Relaxed surfaces of HfTi3N4 (Cmmm)

Miller indices refer to the conventional cell with roughly a = 6.1 Å, b = 8.7 Å, c = 3.1 Å. A slab's termination, or an adsorbate's site, needn't be the most stable one. Unless it was free, the lattice is the bulk crystal's, which may come from another functional.

A (201) slab with F added as an adsorbate (FHf4N16Ti12), relaxed in r2SCAN with the first 16 atoms held:
33
Lattice="6.106 0 0 0.0065 6.106 0 0 0 21.5416" pbc="T T F"
N 3.082 3.079 6.229
N 6.099 6.093 6.227
Hf 1.538 1.537 6.305
N 6.091 3.078 6.275
N 3.085 6.088 6.275
Ti 4.563 1.564 6.445
Ti 1.569 4.561 6.445
Ti 4.569 4.564 6.423
N 1.552 1.551 8.39
N 4.557 1.554 8.426
Ti 3.061 3.058 8.448
N 1.559 4.555 8.426
N 4.562 4.558 8.391
Hf 0.001 0.001 8.469
Ti 3.056 0.002 8.505
Ti 0.005 3.056 8.505
N 3.021 0.02 10.614
Ti 1.558 1.557 10.579
Ti 4.526 1.558 10.552
N 0.023 3.021 10.614
Ti 1.563 4.525 10.552
Hf 4.553 4.548 10.584
N 0.019 0.019 10.67
N 3.028 3.025 10.659
Ti 0.01 0.01 12.604
Ti 3.014 0.032 12.588
Ti 0.035 3.014 12.588
N 4.602 1.508 12.72
N 1.513 4.6 12.719
N 1.509 1.507 12.753
N 4.611 4.606 12.783
Hf 3.067 3.064 13.088
F 3.042 3.039 15.004
